Relaxed structures from a DFT study of interstitial H in amorphous In-Ga-Zn oxide (In:Ga:Zn = 10:1:1)

They can include metastable forms and reference structures, such as a clean host or a free molecule. Learned potentials proposed many of the starting structures, and made any amorphous part.

A periodic cell (Ga6In60O105Zn6), relaxed in r2SCAN:
177
Lattice="13.4252 0 0 0 13.4252 0 0 0 13.4252" pbc="T T T"
O 11.444 12.503 0.147
O 5.743 0.325 0.199
In 10.366 3.25 0.287
O 12.314 3.943 0.337
In 0.394 2.464 0.456
O 0.822 6.368 0.495
O 1.887 0.423 0.679
In 9.013 6.006 0.717
In 2.673 7.249 0.936
O 3.296 9.323 0.877
O 9.836 1.369 1.114
O 11.012 6.817 1.132
In 3.898 13.223 1.14
In 6.121 2.254 1.25
In 7.115 12.473 1.348
In 3.01 3.695 1.48
O 3.842 5.546 1.48
O 1.005 11.02 1.488
O 4.107 2.015 1.659
In 12.805 5.462 1.656
O 9.317 4.209 1.803
In 5.85 5.904 1.763
O 10.425 9.705 1.825
In 5.426 9.815 1.848
In 12.415 10.492 1.784
In 11.371 0.177 1.921
O 13.105 1.349 2.102
O 1.051 3.817 2.084
O 5.322 11.943 2.268
O 8.888 12.384 2.498
O 6.967 0.99 2.614
O 6.211 3.965 2.626
O 7.889 6.337 2.636
O 5.52 7.756 2.605
In 1.006 13.136 2.683
O 7.352 9.714 2.816
In 2.35 10.06 2.829
O 2.249 7.799 2.919
O 2.853 12.24 2.897
In 11.032 7.861 2.99
O 12.467 12.219 3.022
In 8.83 0.99 3.221
O 12.699 9.03 3.227
Ga 7.502 7.983 3.429
In 9.189 10.522 3.429
In 8.163 4.388 3.489
O 12.541 6.371 3.491
In 0.362 2.74 3.769
O 11.922 3.64 3.841
O 4.316 9.857 3.775
O 10.709 0.813 3.933
O 1.768 1.253 3.999
O 9.357 8.346 4.095
In 3.939 7.8 4.286
Zn 5.239 3.964 4.352
In 0.591 7.88 4.402
In 4.334 12.057 4.39
O 1.527 9.722 4.682
O 8.854 2.786 4.795
O 4.538 5.81 4.829
Zn 10.897 2.524 5.022
O 4.655 0.629 5.149
O 3.67 3.301 5.119
O 0.91 4.285 5.065
O 10.152 11.362 5.066
In 11.646 12.733 5.139
O 6.97 7.699 5.173
Ga 3.084 1.563 5.301
O 6.942 4.627 5.269
In 12.463 5.173 5.27
O 6.03 11.702 5.521
O 0.206 12.474 5.491
O 2.289 7.169 5.581
In 2.659 5.068 5.698
O 13.119 6.971 6.106
In 6.045 9.711 6.082
O 8.066 9.924 6.086
O 3.065 11.735 6.124
O 12.132 1.368 6.236
Ga 7.894 3.427 6.345
In 5.915 6.313 6.394
O 10.498 6.968 6.435
In 8.795 8.059 6.361
O 4.625 8.194 6.372
In 1.149 10.769 6.38
In 6.263 0.167 6.512
O 11.125 4.109 6.522
O 2.04 1.545 6.842
O 12.783 9.651 6.95
In 9.296 11.198 7.026
In 0.405 0.327 7.122
O 6.795 2.179 7.118
Ga 11.967 8.037 7.142
In 2.768 7.826 7.547
O 8.055 12.906 7.504
O 8.588 4.584 7.576
O 10.923 12.309 7.701
O 2.642 5.523 7.768
O 7.164 7.414 7.846
In 11.966 2.753 7.88
O 0.195 4.061 7.886
In 3.933 11.253 7.916
In 10.457 5.544 7.978
O 10.153 9.266 7.985
O 5.659 4.936 8.141
O 2.329 9.805 8.096
O 5.778 10.196 8.216
O 0.479 11.968 8.197
O 5.231 12.944 8.209
Zn 12.111 10.914 8.267
In 1.824 2.9 8.457
O 12.184 6.992 8.714
O 3.767 2.431 8.886
In 5.889 2.897 8.91
O 0.124 1.559 8.953
In 0.556 5.739 8.95
Zn 6.768 11.868 8.995
O 10.649 1.649 9.079
In 7.576 5.714 9.088
O 4.199 7.413 9.193
In 9.6 13.202 9.177
In 3.966 5.314 9.438
O 1.47 7.541 9.444
In 6.017 8.518 9.486
O 10.987 4.23 9.608
O 9.449 6.608 9.619
O 8.583 11.393 9.634
In 4.045 0.426 9.736
O 3.151 11.977 9.731
In 1.324 11.012 9.851
In 9.716 8.846 9.978
O 7.595 3.794 10.113
O 12.661 10.204 10.052
O 2.044 4.433 10.213
O 5.796 1.375 10.268
In 9.461 2.886 10.404
In 12.274 1.231 10.591
In 13.134 8.197 10.557
O 6.458 6.453 10.72
O 7.691 8.979 10.703
O 8.662 0.91 10.806
O 11.173 12.892 10.8
O 4.734 4.074 10.935
In 3.103 8.179 10.853
O 13.152 5.988 11.026
O 6.173 12.005 11.024
In 10.98 5.795 11.06
O 4.747 9.422 11.084
O 2.905 1.088 11.345
O 11.169 7.87 11.341
Zn 3.178 2.983 11.359
O 1.515 9.404 11.393
In 7.984 10.9 11.691
In 6.818 0.643 11.844
O 10.004 10.226 11.774
O 0.801 12.016 11.777
O 10.794 2.151 11.932
In 6.541 4.45 11.869
In 12.006 11.267 11.868
Zn 7.395 7.476 12.031
O 0.172 1.39 12.13
In 1.372 5.361 12.147
Ga 5.02 10.968 12.084
Ga 1.605 0.2 12.27
O 2.991 6.717 12.277
O 9.668 4.815 12.377
In 9.975 0.229 12.541
O 7.05 2.683 12.882
O 3.572 11.814 12.877
O 8.21 12.64 12.927
O 2.105 3.546 12.968
In 1.878 10.568 13.099
O 12.51 9.717 13.21
O 8.707 7.869 13.291
In 10.591 8.746 13.275
O 6.897 5.786 13.414
O 6.324 10.524 13.403
